Relaxed structures: amorphous Ge32As16Se52

A learned potential made each cell by melting and quenching, and DFT then relaxed it at 0 K.

A cell of the glass, with its volume free (16 As, 32 Ge and 52 Se atoms), relaxed in r2SCAN+rVV10:
100
Lattice="14.1553 0 0 0 14.1553 0 0 0 14.1553" pbc="T T T"
As 7.449 1.967 0.067
Ge 10.781 2.026 0.508
Se 4.12 0.066 0.587
Se 3.04 9.493 0.614
As 4.053 4.24 0.734
Se 6.292 7.54 0.714
Ge 13.071 8.8 0.714
Se 1.021 12.768 0.819
Se 13.037 1.889 1.209
Ge 5.218 2.052 1.226
Se 2.06 3.225 1.583
Se 6.406 11.215 1.683
Se 13.39 5.719 1.92
Ge 5.066 9.263 1.857
Se 10.933 8.512 1.978
As 8.943 1.989 2.095
Ge 1.786 10.892 2.079
Se 9.11 13.751 2.104
Ge 4.882 12.894 2.449
Se 2.547 6.688 2.723
As 1.159 4.798 3.219
Se 12.309 12.762 3.233
Ge 13.018 0.879 3.338
Ge 11.661 6.712 3.284
Se 9.904 5.06 3.445
Se 0.212 9.77 3.42
Se 6.185 5.521 3.514
Se 5.502 2.161 3.585
Se 3.095 12.012 3.685
As 6.364 14.13 3.974
Se 1.017 1.203 4.082
Se 4.934 8.956 4.232
Se 11.064 1.827 4.433
Ge 4.264 6.675 4.394
Ge 10.153 13.545 4.398
Ge 8.138 5.86 4.883
Ge 13.866 11.698 5.055
Se 12.66 7.184 5.387
Se 8.785 8.081 5.532
Se 11.616 10.741 5.897
Ge 8.136 2.217 6.037
Se 3.088 3.676 6.323
Ge 5.506 13.805 6.272
Ge 1.052 1.811 6.549
As 3.069 6.125 6.56
Ge 10.659 7.122 6.67
Se 3.278 13.118 6.702
Ge 11.833 1.848 6.791
Se 13.398 3.606 6.828
Se 7.122 12.092 6.77
As 7.933 4.606 6.967
Se 13.085 14.081 7.226
Se 6.152 1.611 7.442
Ge 10.825 12.823 7.384
Se 10.234 4.945 7.515
Se 9.774 1.641 7.9
Se 5.03 6.01 7.936
Se 4.413 9.773 8.013
Se 0.614 9.98 7.956
Ge 12.45 10.06 8.042
Se 11.246 8.141 8.731
Ge 3.738 3.228 8.846
Ge 6.086 11.33 8.768
Ge 2.954 12.996 9.117
Ge 5.25 7.989 9.312
As 7.725 8.039 9.388
Se 2.175 1.182 9.522
Se 1.723 4.761 9.521
Se 11.707 11.732 9.57
Ge 0.498 11.94 9.654
Ge 13.787 3.193 9.828
As 7.946 10.416 10.059
Se 5.187 13.054 10.112
Se 12.496 5.22 10.557
As 8.193 0.598 10.689
Se 6.651 2.437 10.688
Ge 13.754 7.481 10.955
As 10.459 1.612 11.086
Se 8.031 7.043 11.508
Se 4.258 7.839 11.466
As 9.659 3.896 11.639
Se 1.07 10.46 11.634
Se 13.673 13.937 11.803
Ge 1.927 4.626 11.9
Ge 10.755 10.039 11.998
Ge 1.846 0.812 12.078
As 6.876 10.694 12.265
Se 0.411 2.867 12.448
Se 4.027 3.729 12.486
As 7.388 3.77 12.523
Ge 6.314 8.327 12.607
Se 11.947 7.618 12.777
Se 1.259 6.637 12.866
Ge 14.095 11.954 13.032
As 10.478 0.176 13.092
Ge 12.941 5.272 13.093
As 7.994 14.006 13.09
Se 8.936 10.718 13.502
Se 10.476 4.312 13.857
Se 12.049 11.088 13.948

A cell of the glass, with its volume free (16 As, 32 Ge and 52 Se atoms), relaxed in r2SCAN+rVV10:
100
Lattice="14.068 0 0 0 14.068 0 0 0 14.068" pbc="T T T"
Se 4.05 2.757 0.008
Se 9.124 11.776 0.388
Ge 10.113 2.046 0.64
Se 12.456 2.362 0.694
Ge 2.02 3.723 0.897
Se 12.412 6.351 0.877
Se 8.117 7.838 0.88
Se 6.507 4.583 1.143
Se 2.211 6.12 1.175
Se 5.311 10.82 1.226
Se 1.922 13.691 1.158
Ge 5.671 8.429 1.365
Ge 6.701 1.961 1.827
Se 12.516 9.9 2.295
Ge 8.448 5.739 2.393
Ge 0.172 6.37 2.395
Se 9.029 2.178 2.734
Se 2.126 9.661 2.669
Ge 8.959 12.222 2.715
Ge 0.945 2.278 2.821
As 4.841 6.634 3.098
Ge 6.213 11.054 3.397
Ge 0.124 8.63 3.478
Se 6.976 13.353 3.458
Se 10.873 13.354 3.51
Se 8.424 10.092 3.609
Se 3.332 2.203 3.819
Se 14.043 4.571 3.908
Ge 12.346 11.565 3.981
Ge 11.416 4.466 4.062
Ge 3.659 8.541 4.124
Se 0.269 12.851 4.231
As 6.979 6.603 4.37
As 3 5.188 4.74
Se 10.867 6.891 4.76
As 6.534 4.221 4.871
Se 4.894 10.301 5.215
Se 2.317 7.338 5.676
Ge 13.613 9.099 5.898
Se 11.705 10.537 6.022
Ge 2.805 1.648 6.063
Se 8.623 3.895 6.102
As 4.676 4.732 6.428
Se 5.998 1.175 6.511
Se 0.691 2.564 6.47
Se 11.779 3.848 6.519
Ge 0.803 12.579 6.53
Se 3.007 13.42 6.719
Ge 11.549 6.142 6.867
Se 1.382 10.28 6.923
Se 7.4 11.374 7.063
Se 9.779 0.547 7.527
Ge 7.948 2.085 7.462
Se 13.508 7.337 7.494
As 4.424 2.581 7.709
As 4.836 6.893 7.673
As 7.151 6.339 7.971
Se 13.299 13.496 8.092
Ge 8.74 8.338 8.167
Ge 8.792 12.691 8.501
Ge 0.311 1.518 8.565
Se 2.019 4.928 8.602
Se 10.24 6.353 8.948
Se 4.168 10.327 8.986
Ge 6.418 10.94 9.19
Se 10.575 11.205 9.178
Se 12.858 2.971 9.662
Se 7.413 2.603 9.78
As 3.527 6.37 9.778
Se 13.781 10.49 9.938
Ge 6.906 5.046 10.005
Se 2.152 1.397 10.064
Ge 0.18 4.915 10.216
Se 7.196 12.926 10.29
As 1.399 8.83 10.435
Se 7.661 9.157 10.38
Ge 12.286 6.888 10.646
Ge 9.935 2.333 10.863
Se 4.775 4.657 10.928
As 9.414 10.784 11.232
As 3.373 10.14 11.322
As 2.2 12.261 11.522
Se 10.312 14.023 11.495
Se 8.267 6.042 11.695
Se 11.284 4.968 11.981
As 0.774 1.444 12.056
Se 10.84 8.987 12.117
Ge 12.964 10.149 12.141
Se 4.221 13.463 12.179
Se 0.407 8.298 12.616
As 1.026 3.883 12.652
As 8.689 3.083 12.992
Se 4.923 7.615 13.236
Ge 2.786 0.828 13.411
Se 13.068 12.057 13.423
Se 7.265 1.139 13.461
Ge 12.879 4.412 13.605
Ge 6.847 6.316 13.553
Ge 9.443 13.992 13.68
Ge 1.446 11.549 13.977

A cell of the glass, with its volume free (16 As, 32 Ge and 52 Se atoms), relaxed in r2SCAN+rVV10:
100
Lattice="14.2144 0 0 0 14.2144 0 0 0 14.2144" pbc="T T T"
Ge 3.514 0.148 0.147
Ge 6.775 10.627 0.174
As 3.308 3.587 0.305
Ge 11.89 13.804 0.309
Ge 10.579 6.756 0.659
Se 13.501 1.169 0.941
Se 10.06 3.061 0.871
Se 3.574 12.152 1.025
Se 12.996 6.652 1.26
Se 5.119 6.077 1.469
Se 2.787 1.805 1.728
Ge 9.787 13.796 1.677
As 8.614 11.598 1.813
Se 1.166 9.64 1.869
Ge 10.493 9.951 1.857
Ge 13.967 11.552 2.013
As 7.617 7.114 2.197
Se 6.673 2.735 2.885
Ge 9.037 2.714 2.95
Se 1.687 5.927 2.963
Se 9.979 7.848 3
As 13.164 0.616 3.301
Ge 6.526 5.087 3.324
As 0.964 13.292 3.285
Ge 3.85 6.666 3.441
Se 12.063 11.003 3.352
Se 14.01 2.825 3.673
Se 9.581 0.554 3.83
Se 4.31 8.996 3.764
Ge 6.674 8.708 3.918
Ge 7.708 11.034 4.002
Se 9.83 4.521 4.249
Se 12.883 7.121 4.786
Se 6.145 12.525 5.01
Se 4.856 5.271 5.054
Ge 0.63 5.858 5.153
As 0.158 12.151 5.364
Se 9.52 10.833 5.526
Se 2.547 1.059 5.604
Se 1.093 9.919 5.619
Ge 14.062 3.584 5.92
Se 7.247 7.725 6.051
Ge 9.63 3.471 6.37
As 13.258 8.841 6.377
Se 12.332 0.461 6.454
Se 7.921 1.795 6.522
Se 2.083 6.672 6.767
As 1.905 13.227 6.766
Ge 7.916 9.806 6.942
Ge 11.917 2.755 7.024
As 5.798 11.149 6.962
As 1.563 2.464 7.339
Ge 0.17 0.467 7.73
Se 9.106 5.267 7.796
Se 12.101 11.497 7.827
Se 5.147 4.02 8.099
Ge 0.445 7.767 8.281
Ge 6.695 2.276 8.514
Se 13.12 5.689 8.521
Se 5.323 0.311 8.701
Ge 6.705 12.572 8.767
Se 8.937 13.368 8.776
Se 8.876 9.417 9.102
Ge 2.813 11.22 9.244
Ge 10.186 11.417 9.239
Se 3.624 8.832 9.292
Se 11.515 2.491 9.4
Ge 9.688 3.978 9.68
Ge 13.229 11.988 9.881
Se 13.866 0.076 10.033
Ge 1.068 3.79 10.306
Ge 4.714 4.879 10.318
Se 2.527 5.762 10.369
Se 0.744 10.507 10.419
Se 7.902 2.646 10.55
Ge 12.379 5.893 10.717
Se 6.368 6.598 10.843
Ge 6.287 11.14 10.83
Ge 5.32 8.779 10.89
Se 11.38 11.42 11.291
Se 10.12 5.572 11.362
Se 4.023 12.077 11.388
As 4.863 2.707 11.466
Se 12.862 7.969 11.716
As 2.52 2.697 12.238
Se 13.655 4.423 12.24
Se 2.018 0.4 12.522
Se 7.707 11.95 12.498
Se 10.603 0.317 12.633
Se 4.812 8.886 13.29
Ge 3.284 10.743 13.297
Ge 13.945 6.617 13.366
Se 1.99 7.355 13.468
As 1.066 9.568 13.695
As 5.684 3.065 13.768
As 10.483 9.122 13.762
Se 5.779 0.661 13.935
Se 8.159 8.588 13.869
Se 13.155 11.831 13.983
As 8.923 1.161 14.091

A cell of the glass, with its volume free (16 As, 32 Ge and 52 Se atoms), relaxed in r2SCAN+rVV10:
100
Lattice="14.0052 0 0 0 14.0052 0 0 0 14.0052" pbc="T T T"
Se 12.634 9.625 0.088
Se 11.895 2.303 0.459
Se 1.759 2.628 0.486
Se 3.516 9.792 0.57
Se 3.55 6.144 0.764
Ge 9.186 9.811 0.875
Ge 13.953 1.197 0.961
Se 11.941 5.885 1.084
As 11.281 12.423 1.2
Se 8.067 4.915 1.322
Se 5.266 2.532 1.491
Se 5.973 12.644 1.57
Se 6.944 9.409 1.707
Ge 2.975 8.044 2.126
As 11.353 10 2.104
Se 8.76 1.265 2.303
Ge 10.021 5.622 2.445
Ge 6.361 0.699 2.516
Se 0.648 8.269 2.557
As 6.438 5.465 2.979
Ge 10.087 13.39 3.162
Se 13.818 1.065 3.343
Ge 7.254 7.748 3.368
Se 3.421 11.085 3.619
As 2.092 0.415 3.67
Se 0.936 4.993 3.849
Se 9.599 7.592 3.837
Se 10.855 3.957 3.995
Ge 6.143 11.862 3.962
Se 8.898 11.63 4.231
Ge 3.865 8.796 4.335
Ge 9.009 2.261 4.718
Ge 0.696 7.227 4.693
Se 13.536 11.178 4.661
Se 5.973 0.316 4.796
Ge 1.693 12.209 4.853
Se 11.008 0.393 5.147
Se 7.233 4.595 5.058
Se 6.035 8.469 5.318
As 4.333 2.952 5.703
Ge 1.162 3.713 5.841
Ge 9.546 5.449 5.805
As 2.288 1.532 5.869
Se 12.747 7.51 6.062
Se 2.403 8.178 6.068
Ge 9.226 13.017 6.364
Se 13.009 3.552 6.884
As 3.099 4.83 6.901
Ge 13.231 10.996 7.037
Se 2.346 12.128 7.131
Se 10.745 11.056 7.223
Se 9.378 3.48 7.658
As 0.221 13.153 7.721
Se 5.295 2.21 7.869
As 13.709 8.692 7.921
Se 6.111 11.621 7.945
Se 9.964 7.238 8.139
Se 6.542 5.942 8.562
Ge 7.792 9.9 8.699
Ge 3.411 3.386 8.817
Ge 13.947 3.586 9.068
As 10.738 4.894 9.111
Se 3.966 8.64 9.108
Se 11.027 0.276 9.191
Se 1.57 1.897 9.244
Se 0.941 5.703 9.428
Ge 7.404 3.656 9.533
Ge 11.641 8.703 9.536
Ge 10.833 11.974 9.489
Ge 4.729 6.577 10.017
Ge 8.31 7.214 10.006
Ge 5.725 12.766 9.971
Se 3.652 13.815 10.02
As 0.305 13.005 10.202
Se 7.345 0.441 10.323
Ge 5.883 9.487 10.349
Se 8.976 11.03 10.569
Se 12.781 11.153 10.641
Se 12.331 3.229 10.75
As 3.553 4.61 10.988
Se 9.222 5.017 10.992
Ge 2.477 11.904 11.131
Ge 12.467 0.765 11.208
Se 12.367 6.885 11.364
Ge 0.638 5.797 11.947
Se 1.585 8.103 11.87
Se 5.582 11.316 11.89
Se 5.691 3.968 12
Se 5.75 7.586 12.044
As 2.669 1.482 12.54
As 7.16 0.415 12.699
Se 8.759 2.201 12.777
As 10.674 0.718 13.104
Ge 5.107 1.855 13.155
Ge 3.507 7.898 13.153
Se 9.226 8.061 13.241
As 2.609 13.161 13.414
Ge 11.514 7.633 13.477
Se 0.245 13.082 13.92
Se 9.259 12.059 13.992

A cell of the glass, with its volume free (16 As, 32 Ge and 52 Se atoms), relaxed in r2SCAN+rVV10:
100
Lattice="14.0875 0 0 0 14.0875 0 0 0 14.0875" pbc="T T T"
Se 2.808 8.449 0.127
Se 3.354 0.846 0.207
Ge 1.291 3.637 0.621
As 5.501 1.691 1.063
Se 8.64 10.451 1.224
As 10.23 12.256 1.372
Ge 6.362 13.496 1.418
Se 13.748 5.35 1.663
As 13.223 9.312 1.737
Se 0.502 11.31 1.661
Se 4.715 11.796 1.674
Se 3.816 4.845 1.804
Se 6.307 7.981 1.975
Ge 10.637 3.755 2.114
Se 9.728 5.961 2.135
Ge 0.525 0.407 2.169
Se 8.599 2.539 2.491
Ge 11.52 10.685 2.837
Ge 5.665 5.833 2.915
Ge 7.915 4.72 3.129
Se 7.836 13.329 3.259
Se 5.132 2.152 3.364
Se 1.371 2.436 3.628
Se 2.514 13.542 3.603
Ge 13.894 4.299 3.732
Ge 1.782 11.252 3.708
As 5.426 10.884 3.784
Se 10.064 9.135 3.914
As 3.426 9.423 4.014
Se 12.737 0.223 4.08
Se 11.677 3.507 4.37
Ge 6.04 0.178 4.682
Ge 12.476 12.022 4.674
Se 4.792 5.588 5.107
Ge 10.815 5.88 5.187
Se 0.463 5.952 5.263
Se 7.016 8.387 5.308
Ge 0.912 0.529 5.36
Se 8.503 4.721 5.507
Se 0.387 11.216 5.655
As 4.584 12.241 5.761
Ge 10.796 9.558 6.138
Se 7.515 1.2 6.36
Ge 6.727 6.242 6.404
Se 10.816 11.93 6.403
As 3.364 9.882 6.453
As 6.77 11.644 6.842
Se 12.873 8.717 7.006
Ge 5.702 9.417 7.01
Se 0.261 2.769 7.163
Ge 13.908 5.165 7.476
Se 9.336 8.297 7.524
Se 10.679 1.153 7.667
Se 3.929 1.317 7.724
Se 11.427 5.139 7.655
Ge 6.168 0.737 8.236
Ge 11.405 7.476 8.404
Ge 12.86 1.544 8.513
Se 13.902 13.466 8.623
Se 3.064 4.94 8.777
Se 1.55 7.986 8.852
Ge 6.277 5.894 8.967
Se 6.276 12.545 9.022
Se 6.042 8.368 9.114
As 10.083 13.763 9.423
Ge 3.449 2.761 9.586
As 12.163 12.253 9.639
Ge 0.926 5.739 9.769
Se 8.732 5.682 9.911
As 2.622 11.053 9.944
Se 7.109 2.027 10.01
As 3.154 8.619 10.539
Se 12.507 2.657 10.563
Se 11.623 7.886 10.671
Ge 9.051 8.125 10.665
Se 1.806 1.655 10.922
Ge 11.106 0.912 11.343
As 5.206 2.61 11.294
Se 9.599 11.015 11.64
As 4.101 12.212 11.619
As 0.88 10.769 11.751
Ge 3.773 0.633 11.867
Se 12.668 13.108 11.996
As 1.358 8.347 12.248
Ge 8.927 4.999 12.414
Se 1.948 4.93 12.647
Se 11.459 5.143 12.664
Se 5.527 5.935 12.687
Se 5.931 9.749 12.687
Se 9.891 1.605 13.246
Se 9.011 7.458 13.207
Ge 7.777 11.105 13.211
Ge 11.265 11.47 13.313
Se 2.339 11.961 13.259
Se 7.25 13.385 13.274
Se 12.441 9.366 13.59
Ge 6.684 7.708 13.695
Se 13.59 2.004 13.949
Ge 3.469 6.177 13.921
Ge 11.571 3.2 13.964

A cell of the glass, with its volume free (16 As, 32 Ge and 52 Se atoms), relaxed in r2SCAN+rVV10:
100
Lattice="14.2558 0 0 0 14.2558 0 0 0 14.2558" pbc="T T T"
Se 2.53 4.206 0.01
Ge 1.995 0.256 0.183
Se 11.34 5.682 0.318
As 13.262 2.303 0.4
Ge 8.949 1.327 0.543
Se 11.424 9.493 0.502
Se 0.49 7.255 0.687
Se 4.779 8.276 1.044
Se 1.363 12.221 0.989
Ge 7.953 4.708 1.115
Se 8.434 7.011 1.451
As 13.4 12.851 1.637
Ge 0.678 3.826 1.655
Se 9.676 3.188 1.889
Se 7.937 13.937 1.863
Se 1.59 1.451 2.341
Se 5.918 4.427 2.4
Ge 4.965 6.612 2.785
Ge 6.69 1.538 2.922
Se 6.877 10.96 2.969
As 13.615 0.678 3.053
Se 13.652 9.112 3.166
Se 2.957 9.618 3.173
Ge 2.857 12.083 3.235
Se 2.777 5.83 3.5
Ge 13.369 11.424 3.608
Se 4.714 0.363 3.744
Ge 5.097 9.905 4.185
Se 11.301 12.309 4.408
Se 6.152 7.762 4.571
As 7.889 12.398 4.58
Se 9.692 4.857 4.882
Se 8.423 1.591 5.021
Se 13.094 6.142 4.991
Se 0.987 11.925 5.046
Ge 0.281 0.003 5.309
As 2.362 7.227 5.412
As 14.206 8.213 5.355
Ge 5.732 13.277 5.395
Se 12.883 3.031 5.54
Se 10.021 8.686 5.643
Se 2.122 1.479 5.86
Ge 10.916 6.525 6.025
Se 4.447 11.318 5.997
Se 5.791 4.382 6.106
Ge 8.043 3.729 6.197
Se 8.011 11.143 6.678
As 11.65 1.452 6.841
Ge 0.646 3.102 6.824
Ge 11.67 12.296 6.791
Ge 1.548 5.454 7.026
Ge 5.157 6.63 6.965
Ge 8.091 0.734 7.3
Se 5.764 0.315 7.417
As 13.329 13.992 7.42
As 12.588 10.104 7.534
Ge 9.399 12.789 7.721
Ge 10.46 8.86 7.996
Se 2.2 12.82 8.064
Se 8.56 2.841 8.381
Se 10.846 6.502 8.389
Se 0.034 6.606 8.534
Se 2.922 9.087 8.536
Se 6.974 7.081 8.59
Se 3.3 5.21 8.755
As 12.037 2.604 8.993
Se 0.205 2.476 9.071
As 6.436 9.397 9.056
Ge 1.605 10.957 9.293
Ge 2.104 7.086 9.609
Se 13.473 10.85 9.641
Ge 8.813 9.714 9.664
Se 11.591 0.422 9.991
Se 9.372 12.042 9.995
Se 5.391 12.701 10.126
Ge 3.159 13.823 10.3
Se 7.848 0.886 11.257
As 5.571 8.99 11.373
Se 2.196 11.606 11.557
Ge 10.18 1.239 11.711
Se 13.899 5.043 11.66
Se 12.72 8.269 11.701
As 9.281 8.456 11.743
Se 10.538 3.576 11.825
Ge 4.666 11.237 11.792
Se 2.491 7.461 11.901
As 11.162 10.004 12.393
As 7.822 4.577 12.9
Se 5.767 5.767 12.919
As 7.433 9.605 12.905
Se 0.224 1.004 13.027
Ge 4.125 14.201 13.047
Ge 7.279 2.186 13.178
Ge 12.429 4.044 13.232
Ge 1.272 5.85 13.185
Se 10.688 0.115 13.716
Ge 12.601 7.579 13.968
Se 4.892 12.053 14.025
Ge 6.727 7.593 14.144
Se 5.203 1.8 14.239
